Relaxed structures from a DFT study of these cases:
- MoF6 adsorbed on a full inhibitor layer of butanethiol (bound by BuSH → C4H9S* + ½ H2; 5.6 per nm²) on bare TiN(100)
- the reaction [C4H9S]* + MoF6 → F* + [C4H9S]MoF5* at a full inhibitor layer of butanethiol (bound by BuSH → C4H9S* + ½ H2; 5.6 per nm²) on bare TiN(100)
- MoF6 adsorbed on a full inhibitor layer of butanethiol (bound by BuSH → C4H9S* + ½ H2; 5.6 per nm²), less one molecule per cell, on bare TiN(100)
- the reaction [C4H9S]* + MoF6 → F* + [C4H9S]MoF5 at a full inhibitor layer of butanethiol (bound by BuSH → C4H9S* + ½ H2; 5.6 per nm²), less one molecule per cell, on bare TiN(100)
- the reaction MoF6 → MoF6* (between the inhibitors) at a full inhibitor layer of butanethiol (bound by BuSH → C4H9S* + ½ H2; 5.6 per nm²), less one molecule per cell, on bare TiN(100)

They can include metastable forms and reference structures, such as a clean host or a free molecule. Learned potentials proposed many of the starting structures, and made any amorphous part.

A slab (C40F6H90MoN80S10Ti80, net moment 2 μB), relaxed in r2SCAN+rVV10 with the first 80 atoms held:
307
Lattice="13.3585 0 0 0 13.3585 0 0 0 30" pbc="T T F"
N 0 0 6
N 6.679 0 6
Ti 4.676 0.668 6
Ti 11.355 0.668 6
N 2.672 1.336 6
N 9.351 1.336 6
Ti 0.668 2.004 6
Ti 7.347 2.004 6
N 5.343 2.672 6
N 12.023 2.672 6
Ti 3.34 3.34 6
Ti 10.019 3.34 6
N 1.336 4.008 6
N 8.015 4.008 6
Ti 6.011 4.676 6
Ti 12.691 4.676 6
N 4.008 5.343 6
N 10.687 5.343 6
Ti 2.004 6.011 6
Ti 8.683 6.011 6
N 0 6.679 6
N 6.679 6.679 6
Ti 4.676 7.347 6
Ti 11.355 7.347 6
N 2.672 8.015 6
N 9.351 8.015 6
Ti 0.668 8.683 6
Ti 7.347 8.683 6
N 5.343 9.351 6
N 12.023 9.351 6
Ti 3.34 10.019 6
Ti 10.019 10.019 6
N 1.336 10.687 6
N 8.015 10.687 6
Ti 6.011 11.355 6
Ti 12.691 11.355 6
N 4.008 12.023 6
N 10.687 12.023 6
Ti 2.004 12.691 6
Ti 8.683 12.691 6
Ti 0 0 8.112
Ti 6.679 0 8.112
N 4.676 0.668 8.112
N 11.355 0.668 8.112
Ti 2.672 1.336 8.112
Ti 9.351 1.336 8.112
N 0.668 2.004 8.112
N 7.347 2.004 8.112
Ti 5.343 2.672 8.112
Ti 12.023 2.672 8.112
N 3.34 3.34 8.112
N 10.019 3.34 8.112
Ti 1.336 4.008 8.112
Ti 8.015 4.008 8.112
N 6.011 4.676 8.112
N 12.691 4.676 8.112
Ti 4.008 5.343 8.112
Ti 10.687 5.343 8.112
N 2.004 6.011 8.112
N 8.683 6.011 8.112
Ti 0 6.679 8.112
Ti 6.679 6.679 8.112
N 4.676 7.347 8.112
N 11.355 7.347 8.112
Ti 2.672 8.015 8.112
Ti 9.351 8.015 8.112
N 0.668 8.683 8.112
N 7.347 8.683 8.112
Ti 5.343 9.351 8.112
Ti 12.023 9.351 8.112
N 3.34 10.019 8.112
N 10.019 10.019 8.112
Ti 1.336 10.687 8.112
Ti 8.015 10.687 8.112
N 6.011 11.355 8.112
N 12.691 11.355 8.112
Ti 4.008 12.023 8.112
Ti 10.687 12.023 8.112
N 2.004 12.691 8.112
N 8.683 12.691 8.112
Ti 4.672 0.647 10.227
Ti 11.38 0.667 10.228
Ti 7.349 1.999 10.23
Ti 3.32 3.345 10.227
Ti 5.998 4.671 10.234
Ti 12.677 4.659 10.218
Ti 1.995 6 10.209
Ti 8.696 6.008 10.219
N 13.35 6.683 10.238
Ti 4.68 7.34 10.209
Ti 11.347 7.368 10.218
Ti 0.649 8.702 10.218
Ti 7.327 8.669 10.238
N 12.025 9.351 10.242
Ti 3.326 10.021 10.239
Ti 10.049 10.029 10.219
Ti 12.687 11.345 10.234
Ti 6.028 11.373 10.219
Ti 2.01 12.702 10.226
Ti 8.679 12.684 10.228
N 6.686 0.004 10.25
N 2.676 1.342 10.266
N 9.359 1.33 10.281
Ti 0.672 1.998 10.251
N 5.335 2.663 10.276
N 12.024 2.667 10.261
Ti 10.026 3.334 10.254
N 1.325 4.001 10.264
N 8.013 4.007 10.27
N 3.998 5.342 10.257
N 10.688 5.345 10.266
N 6.68 6.663 10.272
N 2.664 8.013 10.266
N 9.341 8.026 10.261
N 5.333 9.359 10.26
N 1.333 10.694 10.281
N 8.02 10.672 10.265
N 4.013 12.009 10.28
N 10.689 12.03 10.251
N 0.01 13.354 10.294
N 12.677 4.67 12.235
N 1.968 6.01 12.238
N 8.736 6.055 12.242
N 4.702 7.373 12.239
N 10.062 10.051 12.243
N 6.08 11.385 12.25
N 2.066 12.71 12.228
N 4.708 0.628 12.261
N 11.4 0.682 12.258
Ti 9.344 1.289 12.336
N 7.371 2.032 12.289
Ti 5.315 2.665 12.311
N 3.316 3.392 12.305
N 5.926 4.638 12.281
Ti 0.002 6.698 12.311
N 11.331 7.376 12.288
Ti 2.671 7.99 12.312
N 7.243 8.627 12.258
N 0.691 8.683 12.314
N 3.257 9.987 12.293
N 12.654 11.337 12.259
N 8.663 12.649 12.269
N 0.691 1.983 12.391
Ti 11.993 2.669 12.422
N 9.999 3.338 12.379
Ti 1.328 4.017 12.4
Ti 8.041 4.004 12.388
Ti 3.987 5.361 12.416
Ti 10.7 5.365 12.42
Ti 6.668 6.624 12.38
Ti 9.33 8.04 12.358
Ti 5.33 9.35 12.363
Ti 1.324 10.704 12.398
Ti 8.018 10.674 12.358
Ti 4.039 11.992 12.405
Ti 10.698 12.021 12.429
Ti 0.032 13.34 12.45
Ti 6.698 0.008 12.488
Ti 2.691 1.338 12.476
Ti 12.01 9.339 12.56
F 13.321 6.504 14.224
F 1.1 4.259 14.31
F 11.055 5.457 14.304
S 8.774 9.347 14.427
S 7.72 5.257 14.487
S 4.968 10.712 14.475
S 3.947 6.554 14.594
S 1.091 12.254 14.562
S 10.63 13.002 14.601
S 7.06 0.821 14.706
S 3.634 1.403 14.662
S 12.33 9.307 14.813
S 12.025 2.726 14.919
H 6.601 8.45 15.068
H 2.791 9.975 15.248
H 5.71 4.178 15.319
H 9.811 1.986 15.52
H 9.97 3.755 15.614
Mo 12.834 5.038 15.565
C 7.576 8.575 15.554
H 8.811 11.805 15.604
H 2.38 3.157 15.724
C 6.702 4.4 15.728
C 3.791 10.043 15.69
H 1.543 1.621 15.82
H 2.263 5.351 15.832
H 7.97 7.579 15.766
C 2.519 2.1 15.926
C 10.448 2.805 15.857
H 7.198 3.445 15.923
H 11.408 7.391 15.926
H 4.12 9.027 15.916
H 10.363 11.052 15.937
H 12.506 11.704 15.883
C 9.839 12.01 15.901
H 5.398 13.038 15.974
C 3.243 5.743 16.073
C 11.398 8.459 16.125
H 10.365 8.803 16.051
C 0.204 11.827 16.103
C 6.436 13.302 16.176
H 3.897 4.899 16.314
H 7.001 12.379 16.317
H 0.59 10.845 16.389
F 0.317 6.474 16.57
H 7.009 10.358 16.61
H 3.346 11.886 16.701
F 11.394 5.349 16.764
H 6.018 6.137 16.785
C 7.473 9.392 16.833
F 0.372 4.019 16.863
C 3.792 10.913 16.941
H 13.241 0.403 16.994
C 6.634 5.255 16.986
H 2.469 7.526 16.956
H 9.319 0.285 17.187
H 5.966 1.759 17.197
H 7.642 5.624 17.205
C 3.144 6.714 17.239
H 8.483 9.602 17.194
H 4.828 11.112 17.237
C 9.911 12.726 17.235
C 0.405 12.826 17.231
C 3.106 1.886 17.313
H 1.464 13.077 17.335
C 6.547 0.853 17.386
H 4.071 2.4 17.371
C 10.751 2.708 17.353
H 4.128 7.157 17.434
H 10.942 13.039 17.414
H 3.325 0.822 17.462
H 7.584 1.177 17.504
H 13.018 8.461 17.538
C 11.975 8.786 17.49
H 10.959 1.672 17.621
H 11.651 3.27 17.595
H 5.676 8.483 17.584
H 11.959 9.87 17.639
H 2.035 10.031 17.831
H 9.402 4.279 17.877
C 6.696 8.68 17.931
H 8.696 2.677 18.008
H 5.105 4.139 18.023
H 7.151 7.704 18.113
C 3.069 10.261 18.113
C 9.608 3.253 18.198
C 6.119 4.509 18.21
H 8.396 11.569 18.222
H 1.976 3.445 18.251
H 1.655 5.595 18.286
H 3.539 9.298 18.327
H 1.231 1.885 18.359
C 2.195 2.394 18.424
H 6.742 3.626 18.372
H 10.012 10.934 18.425
C 9.432 11.865 18.397
H 12.218 11.9 18.416
C 2.62 6.052 18.509
H 11.247 7.025 18.474
H 10.112 8.366 18.49
C 13.247 12.243 18.549
C 11.175 8.108 18.599
H 5.032 13.263 18.587
C 6.08 0.202 18.683
H 3.3 5.248 18.812
H 0.463 11.344 18.791
H 6.647 12.64 18.852
H 6.204 10.449 19.089
C 6.654 9.465 19.234
H 2.683 12.118 19.173
H 5.497 6.254 19.346
H 1.754 7.832 19.384
C 3.095 11.124 19.367
H 12.719 0.761 19.508
C 6.127 5.369 19.467
H 7.661 9.616 19.633
H 8.967 0.154 19.718
C 9.932 3.237 19.685
H 7.14 5.709 19.698
C 2.459 7.041 19.655
H 4.117 11.258 19.728
C 9.538 12.582 19.734
C 13.305 13.219 19.716
H 5.642 2.031 19.756
C 2.796 2.224 19.81
H 0.97 0.176 19.92
C 6.244 1.131 19.88
H 3.664 2.875 19.941
H 10.797 3.872 19.893
H 3.408 7.519 19.916
H 3.13 1.197 19.99
H 7.283 1.446 19.997
H 10.174 2.227 20.027
C 11.661 8.52 19.982
H 6.069 8.941 19.994
H 10.574 12.838 19.964
H 12.709 8.245 20.121
H 11.582 9.603 20.123
H 2.513 10.674 20.174
H 9.095 3.601 20.284
H 5.757 4.813 20.332
H 2.074 2.482 20.587
H 2.079 6.548 20.553
H 9.153 11.969 20.551
H 12.912 12.764 20.627
H 5.933 0.648 20.808
H 11.081 8.037 20.771

A slab (C36FH81N80S9Ti80), relaxed in r2SCAN+rVV10 with the first 80 atoms held:
287
Lattice="13.3585 0 0 0 13.3585 0 0 0 30" pbc="T T F"
N 0 0 6
N 6.679 0 6
Ti 4.676 0.668 6
Ti 11.355 0.668 6
N 2.672 1.336 6
N 9.351 1.336 6
Ti 0.668 2.004 6
Ti 7.347 2.004 6
N 5.343 2.672 6
N 12.023 2.672 6
Ti 3.34 3.34 6
Ti 10.019 3.34 6
N 1.336 4.008 6
N 8.015 4.008 6
Ti 6.011 4.676 6
Ti 12.691 4.676 6
N 4.008 5.343 6
N 10.687 5.343 6
Ti 2.004 6.011 6
Ti 8.683 6.011 6
N 0 6.679 6
N 6.679 6.679 6
Ti 4.676 7.347 6
Ti 11.355 7.347 6
N 2.672 8.015 6
N 9.351 8.015 6
Ti 0.668 8.683 6
Ti 7.347 8.683 6
N 5.343 9.351 6
N 12.023 9.351 6
Ti 3.34 10.019 6
Ti 10.019 10.019 6
N 1.336 10.687 6
N 8.015 10.687 6
Ti 6.011 11.355 6
Ti 12.691 11.355 6
N 4.008 12.023 6
N 10.687 12.023 6
Ti 2.004 12.691 6
Ti 8.683 12.691 6
Ti 0 0 8.112
Ti 6.679 0 8.112
N 4.676 0.668 8.112
N 11.355 0.668 8.112
Ti 2.672 1.336 8.112
Ti 9.351 1.336 8.112
N 0.668 2.004 8.112
N 7.347 2.004 8.112
Ti 5.343 2.672 8.112
Ti 12.023 2.672 8.112
N 3.34 3.34 8.112
N 10.019 3.34 8.112
Ti 1.336 4.008 8.112
Ti 8.015 4.008 8.112
N 6.011 4.676 8.112
N 12.691 4.676 8.112
Ti 4.008 5.343 8.112
Ti 10.687 5.343 8.112
N 2.004 6.011 8.112
N 8.683 6.011 8.112
Ti 0 6.679 8.112
Ti 6.679 6.679 8.112
N 4.676 7.347 8.112
N 11.355 7.347 8.112
Ti 2.672 8.015 8.112
Ti 9.351 8.015 8.112
N 0.668 8.683 8.112
N 7.347 8.683 8.112
Ti 5.343 9.351 8.112
Ti 12.023 9.351 8.112
N 3.34 10.019 8.112
N 10.019 10.019 8.112
Ti 1.336 10.687 8.112
Ti 8.015 10.687 8.112
N 6.011 11.355 8.112
N 12.691 11.355 8.112
Ti 4.008 12.023 8.112
Ti 10.687 12.023 8.112
N 2.004 12.691 8.112
N 8.683 12.691 8.112
Ti 11.36 0.656 10.207
Ti 0.7 1.969 10.222
Ti 7.36 2.006 10.231
N 12.029 2.673 10.236
Ti 3.356 3.33 10.228
Ti 10.001 3.35 10.229
N 1.33 4.005 10.241
Ti 6.002 4.668 10.245
Ti 12.666 4.705 10.213
Ti 1.995 6.019 10.221
Ti 8.704 6.015 10.226
Ti 11.33 7.335 10.23
Ti 4.687 7.351 10.227
Ti 0.671 8.683 10.225
Ti 7.329 8.675 10.238
Ti 3.326 10.007 10.239
Ti 10.03 10.031 10.223
Ti 6.027 11.365 10.23
Ti 12.686 11.351 10.236
Ti 2.025 12.695 10.227
Ti 8.673 12.689 10.235
N 6.673 0.011 10.27
Ti 4.646 0.667 10.252
N 2.675 1.34 10.256
N 9.36 1.333 10.274
N 5.351 2.659 10.277
N 8.007 4.018 10.273
N 4 5.345 10.265
N 10.684 5.337 10.256
N 6.683 6.668 10.276
N 13.346 6.689 10.261
N 2.675 8.006 10.267
N 9.339 8.029 10.266
N 12.024 9.341 10.27
N 5.337 9.36 10.267
N 1.332 10.692 10.269
N 8.019 10.679 10.27
N 4.016 12.009 10.275
N 10.683 12.029 10.263
N 0.011 13.343 10.263
N 11.43 0.692 12.227
Ti 12.036 2.674 12.214
Ti 1.331 4.011 12.224
N 8.737 6.047 12.244
N 10.079 10.052 12.249
N 4.61 0.634 12.312
N 0.653 1.997 12.314
N 7.419 2.043 12.257
N 10.02 3.322 12.343
N 3.353 3.369 12.318
N 5.934 4.635 12.3
N 12.701 4.672 12.342
N 1.918 5.983 12.266
N 11.281 7.324 12.267
N 4.731 7.375 12.27
N 0.724 8.71 12.261
N 7.278 8.652 12.301
N 3.267 9.98 12.289
N 12.62 11.32 12.291
N 6.076 11.389 12.266
N 2.062 12.712 12.253
N 8.628 12.668 12.306
Ti 6.692 0.022 12.392
Ti 9.375 1.321 12.383
Ti 5.347 2.64 12.371
Ti 8.014 4.032 12.383
Ti 3.998 5.341 12.371
Ti 6.679 6.657 12.39
Ti 13.331 6.7 12.364
Ti 2.679 7.976 12.363
Ti 9.336 8.042 12.367
Ti 12.038 9.34 12.373
Ti 5.337 9.37 12.379
Ti 1.328 10.69 12.392
Ti 8.033 10.672 12.378
Ti 4.024 12.009 12.372
Ti 10.681 12.059 12.373
Ti 0.024 13.313 12.355
Ti 2.635 1.371 12.518
Ti 10.695 5.333 12.53
F 10.753 5.173 14.317
S 10.35 0.166 14.504
S 6.383 1.364 14.524
S 7.581 5.446 14.509
S 3.559 6.648 14.502
S 12.939 8.082 14.513
S 8.959 9.478 14.512
S 4.919 10.719 14.509
S 0.903 12.039 14.508
H 0.322 3.147 14.717
S 2.383 1.878 14.859
H 0.011 1.424 14.979
H 1.362 5.789 15.042
H 2.744 9.85 15.108
H 5.412 4.588 15.165
H 10.747 7.326 15.18
H 6.791 8.673 15.204
H 12.064 11.248 15.159
H 4.376 0.282 15.326
C 0.648 2.262 15.283
H 8.213 12.739 15.303
C 2.31 5.884 15.588
C 3.687 10.009 15.644
C 6.365 4.762 15.676
C 11.71 7.417 15.683
C 7.75 8.833 15.708
C 13.027 11.38 15.668
C 5.32 0.59 15.781
H 2.661 4.875 15.833
C 9.189 12.918 15.765
H 12.028 6.405 15.94
H 4.058 9.024 15.94
H 6.752 3.79 15.989
H 8.116 7.854 16.028
H 0.012 10.388 15.969
H 9.572 11.952 16.104
H 5.828 13.035 16.104
H 12.217 3.956 16.47
H 5.771 6.641 16.535
H 1.687 7.695 16.544
H 7.182 10.729 16.544
H 3.038 11.852 16.529
H 8.617 1.471 16.561
H 11.685 2.303 16.637
H 4.605 2.444 16.58
H 12.417 13.239 16.559
H 11.137 9.239 16.656
C 0.46 2.547 16.762
C 2.127 6.735 16.837
C 9.084 0.546 16.919
C 6.18 5.683 16.874
C 11.579 8.275 16.928
C 7.592 9.775 16.892
C 3.481 10.906 16.854
C 12.893 12.303 16.873
C 5.074 1.528 16.951
C 12.398 3.034 17.037
H 1.185 3.299 17.087
H 0.537 12.566 17.232
H 10.092 0.816 17.253
H 0.671 1.641 17.341
H 7.16 5.896 17.317
H 3.112 6.958 17.26
H 12.572 8.488 17.341
H 8.581 9.992 17.315
H 4.456 11.148 17.292
H 6.033 1.817 17.397
H 3.246 0.58 17.528
H 4.288 4.866 17.489
H 0.281 5.835 17.483
H 1.62 10.027 17.485
H 9.744 7.351 17.564
H 5.708 8.978 17.555
H 11.109 11.386 17.658
H 7.294 13.071 17.781
C 5.268 5.075 17.933
C 1.265 6.074 17.904
C 2.603 10.254 17.916
C 4.177 0.899 18.01
C 10.725 7.591 17.991
C 6.696 9.192 17.979
C 12.104 11.675 18.015
C 8.304 13.346 18.104
H 5.669 4.104 18.24
H 1.716 5.116 18.189
H 3.036 9.287 18.199
H 11.182 6.63 18.254
H 7.101 8.227 18.302
H 12.595 10.746 18.324
H 8.777 12.416 18.441
H 4.651 13.35 18.401
C 12.124 3.272 18.515
H 11.098 3.609 18.68
H 3.345 2.743 18.785
H 11.438 0.161 18.938
H 7.757 1.909 18.95
H 12.796 4.032 18.923
H 4.713 6.949 18.884
H 0.661 7.91 18.895
H 6.146 11.086 18.89
H 2.009 12.093 18.906
H 10.079 9.397 19.008
H 12.276 2.359 19.095
C 1.104 6.943 19.145
C 3.858 1.85 19.155
C 5.105 5.966 19.157
C 10.554 8.441 19.243
C 6.553 10.114 19.182
C 2.438 11.12 19.158
C 11.968 12.605 19.212
C 8.226 0.972 19.262
H 9.224 1.215 19.636
H 2.074 7.138 19.611
H 3.403 11.303 19.636
H 12.95 12.895 19.596
H 4.768 2.179 19.664
H 6.065 6.126 19.654
H 11.521 8.661 19.702
H 7.523 10.296 19.653
H 3.212 1.378 19.899
H 4.422 5.522 19.885
H 0.465 6.464 19.89
H 5.89 9.686 19.937
H 1.784 10.645 19.893
H 9.937 7.937 19.99
H 11.417 12.132 20.028
H 7.646 0.569 20.095

A molecule (C4F5H9MoS), relaxed in r2SCAN+rVV10:
20
C4F5H9MoS
C -0.993 0.291 2.745
C -1.268 0.244 1.25
C -0.268 1.08 0.461
C -0.542 1.137 -1.038
S -0.6 -0.5 -1.839
H 0.009 -0.082 2.967
H -1.059 1.312 3.126
H -1.706 -0.319 3.301
H -2.284 0.599 1.044
H -1.227 -0.792 0.9
H -0.286 2.114 0.825
H 0.744 0.708 0.634
H 0.2 1.743 -1.556
H -1.533 1.553 -1.235
Mo 1.559 -1.38 -1.909
F 2.889 -2.675 -2.04
F 2.137 0.292 -1.395
F 2.113 -0.833 -3.581
F 1.642 -1.766 -0.1
F 0.472 -2.728 -2.559

A slab (C36F6H81MoN80S9Ti80), relaxed in r2SCAN+rVV10 with the first 80 atoms held:
293
Lattice="13.3585 0 0 0 13.3585 0 0 0 30" pbc="T T F"
N 0 0 6
N 6.679 0 6
Ti 4.676 0.668 6
Ti 11.355 0.668 6
N 2.672 1.336 6
N 9.351 1.336 6
Ti 0.668 2.004 6
Ti 7.347 2.004 6
N 5.343 2.672 6
N 12.023 2.672 6
Ti 3.34 3.34 6
Ti 10.019 3.34 6
N 1.336 4.008 6
N 8.015 4.008 6
Ti 6.011 4.676 6
Ti 12.691 4.676 6
N 4.008 5.343 6
N 10.687 5.343 6
Ti 2.004 6.011 6
Ti 8.683 6.011 6
N 0 6.679 6
N 6.679 6.679 6
Ti 4.676 7.347 6
Ti 11.355 7.347 6
N 2.672 8.015 6
N 9.351 8.015 6
Ti 0.668 8.683 6
Ti 7.347 8.683 6
N 5.343 9.351 6
N 12.023 9.351 6
Ti 3.34 10.019 6
Ti 10.019 10.019 6
N 1.336 10.687 6
N 8.015 10.687 6
Ti 6.011 11.355 6
Ti 12.691 11.355 6
N 4.008 12.023 6
N 10.687 12.023 6
Ti 2.004 12.691 6
Ti 8.683 12.691 6
Ti 0 0 8.112
Ti 6.679 0 8.112
N 4.676 0.668 8.112
N 11.355 0.668 8.112
Ti 2.672 1.336 8.112
Ti 9.351 1.336 8.112
N 0.668 2.004 8.112
N 7.347 2.004 8.112
Ti 5.343 2.672 8.112
Ti 12.023 2.672 8.112
N 3.34 3.34 8.112
N 10.019 3.34 8.112
Ti 1.336 4.008 8.112
Ti 8.015 4.008 8.112
N 6.011 4.676 8.112
N 12.691 4.676 8.112
Ti 4.008 5.343 8.112
Ti 10.687 5.343 8.112
N 2.004 6.011 8.112
N 8.683 6.011 8.112
Ti 0 6.679 8.112
Ti 6.679 6.679 8.112
N 4.676 7.347 8.112
N 11.355 7.347 8.112
Ti 2.672 8.015 8.112
Ti 9.351 8.015 8.112
N 0.668 8.683 8.112
N 7.347 8.683 8.112
Ti 5.343 9.351 8.112
Ti 12.023 9.351 8.112
N 3.34 10.019 8.112
N 10.019 10.019 8.112
Ti 1.336 10.687 8.112
Ti 8.015 10.687 8.112
N 6.011 11.355 8.112
N 12.691 11.355 8.112
Ti 4.008 12.023 8.112
Ti 10.687 12.023 8.112
N 2.004 12.691 8.112
N 8.683 12.691 8.112
Ti 4.695 0.655 10.215
Ti 11.373 0.67 10.216
N 2.678 1.336 10.235
Ti 0.652 1.997 10.209
Ti 7.362 2.022 10.239
Ti 10.022 3.321 10.244
Ti 5.997 4.661 10.245
Ti 12.7 4.686 10.22
N 10.68 5.347 10.24
Ti 1.981 6.004 10.241
Ti 8.663 6.025 10.209
Ti 4.682 7.334 10.238
Ti 11.337 7.373 10.221
Ti 0.678 8.689 10.222
Ti 7.329 8.678 10.237
Ti 3.332 10 10.232
Ti 10.023 10.033 10.22
Ti 12.677 11.344 10.231
Ti 6.027 11.357 10.222
Ti 2.018 12.666 10.202
Ti 8.674 12.7 10.245
N 6.686 0.012 10.269
N 9.361 1.331 10.279
N 5.342 2.666 10.275
N 12.026 2.68 10.26
Ti 3.338 3.361 10.252
N 1.328 4.001 10.276
N 8.016 4.015 10.277
N 3.993 5.346 10.282
N 6.671 6.668 10.275
N 13.343 6.692 10.266
N 2.673 7.998 10.274
N 9.337 8.032 10.263
N 5.335 9.353 10.27
N 12.024 9.35 10.265
N 1.331 10.685 10.264
N 8.02 10.683 10.27
N 4.019 12.004 10.258
N 10.683 12.036 10.269
N 0.012 13.341 10.262
N 11.447 0.695 12.241
Ti 2.692 1.333 12.217
N 0.713 1.933 12.239
Ti 10.678 5.35 12.223
N 8.725 6.057 12.236
N 2.08 12.698 12.217
N 4.621 0.618 12.25
N 7.425 2.04 12.289
N 5.937 4.638 12.308
N 12.648 4.748 12.281
N 1.904 5.979 12.297
N 11.274 7.341 12.279
N 4.726 7.373 12.27
N 0.72 8.71 12.258
N 7.274 8.651 12.295
N 3.271 9.978 12.292
N 10.077 10.059 12.251
N 12.627 11.328 12.296
N 6.075 11.387 12.25
N 8.617 12.666 12.298
Ti 6.669 0.038 12.378
Ti 9.389 1.334 12.394
Ti 5.347 2.663 12.393
Ti 12.058 2.665 12.377
N 3.325 3.329 12.435
N 10.036 3.346 12.419
Ti 1.272 4 12.372
Ti 8.024 4.025 12.399
Ti 3.973 5.333 12.406
Ti 6.692 6.645 12.387
Ti 13.324 6.723 12.374
Ti 2.684 7.98 12.379
Ti 9.326 8.059 12.374
Ti 12.031 9.339 12.381
Ti 5.336 9.365 12.385
Ti 1.333 10.705 12.376
Ti 8.025 10.681 12.38
Ti 4.032 11.981 12.364
Ti 10.683 12.054 12.384
Ti 0.036 13.318 12.373
S 10.293 0.119 14.485
S 6.085 1.468 14.516
S 13.302 3.008 14.511
S 7.671 5.413 14.531
S 3.594 6.695 14.522
S 12.925 8.166 14.535
S 8.923 9.489 14.503
S 4.933 10.785 14.499
S 0.982 12.161 14.475
H 4.009 0.28 14.788
H 12.017 4.995 14.905
H 1.408 5.883 15.146
H 3.458 2.719 15.194
H 10.387 3.197 15.224
H 5.532 4.564 15.246
H 10.727 7.427 15.244
H 6.747 8.689 15.184
H 2.765 9.943 15.152
H 12.163 11.452 15.236
H 8.088 12.744 15.171
C 4.621 0.917 15.441
C 12.293 4.13 15.523
C 6.491 4.737 15.747
C 2.362 6.003 15.673
C 11.685 7.602 15.748
C 7.703 8.851 15.693
C 3.717 10.105 15.669
C 13.134 11.612 15.717
C 9.048 12.902 15.675
C 3.793 2.06 16.008
H 2.713 5.01 15.967
H 8.067 7.873 16.018
H 4.092 9.124 15.971
H 9.388 11.931 16.043
H 1.922 1.01 16.065
C 11.055 3.422 16.062
H 6.876 3.763 16.059
H 12.038 6.647 16.138
H 0.123 10.645 16.086
H 4.982 0.274 16.249
H 12.929 4.493 16.334
H 12.682 0.229 16.432
H 8.518 1.489 16.42
H 11.357 2.454 16.475
H 11.106 9.525 16.527
H 7.119 10.746 16.527
H 5.922 6.626 16.596
H 1.847 7.888 16.553
H 3.053 11.945 16.563
H 4.416 2.663 16.674
C 8.925 0.548 16.81
C 2.585 1.522 16.77
H 1.458 3.364 16.806
H 10.101 5.229 16.767
C 13.038 12.634 16.841
C 6.325 5.667 16.938
C 2.207 6.91 16.888
C 11.529 8.586 16.898
C 7.545 9.799 16.874
C 3.537 11.014 16.877
C 10.303 4.215 17.132
H 9.927 0.775 17.191
H 0.681 12.821 17.241
H 9.322 3.749 17.274
H 3.193 7.072 17.338
H 12.521 8.821 17.301
H 8.535 10.03 17.284
H 4.519 11.29 17.278
H 7.311 5.873 17.373
H 2.926 0.771 17.489
C 1.817 2.606 17.506
H 0.27 6.207 17.494
H 4.418 4.901 17.59
H 9.661 7.793 17.622
H 5.681 8.982 17.573
H 1.737 10.064 17.571
H 11.122 11.99 17.59
H 7.041 13.233 17.617
C 1.26 6.347 17.943
C 8.067 0.046 17.963
H 0.948 2.194 18.026
C 5.413 5.082 18.014
C 10.659 8.019 18.016
C 6.674 9.21 17.979
C 2.718 10.343 17.975
C 12.131 12.177 17.976
H 2.446 3.096 18.251
H 5.789 4.1 18.323
H 1.603 5.355 18.253
H 11.08 7.063 18.345
H 7.095 8.25 18.295
H 3.204 9.403 18.258
H 8.448 12.431 18.294
H 12.012 4.729 18.395
H 12.492 11.217 18.363
C 11.029 4.257 18.471
H 11.72 0.805 18.739
F 4.942 1.59 18.813
H 7.632 1.98 18.841
H 11.183 3.246 18.856
H 0.79 8.248 18.886
H 10.142 9.931 18.913
H 6.121 11.1 18.911
H 4.904 6.974 18.954
H 2.028 12.153 18.961
C 8.068 1.021 19.13
C 12.08 13.198 19.105
H 10.455 4.809 19.217
C 5.295 5.991 19.231
C 1.136 7.249 19.164
C 10.548 8.96 19.208
C 6.543 10.13 19.185
C 2.544 11.222 19.203
H 13.074 0.001 19.53
H 9.089 1.206 19.478
H 7.519 10.318 19.64
H 3.51 11.495 19.634
H 6.272 6.146 19.696
H 2.101 7.363 19.664
H 11.528 9.139 19.656
H 0.431 6.84 19.889
H 11.417 12.877 19.911
H 7.491 0.641 19.971
H 4.633 5.558 19.98
H 9.898 8.547 19.982
H 5.899 9.693 19.95
H 1.966 10.712 19.978
F 2.726 0.922 20.061
F 3.646 3.35 20.279
Mo 4.353 1.654 20.591
F 5.071 13.312 20.817
F 5.952 2.448 21.086
F 3.776 1.676 22.342
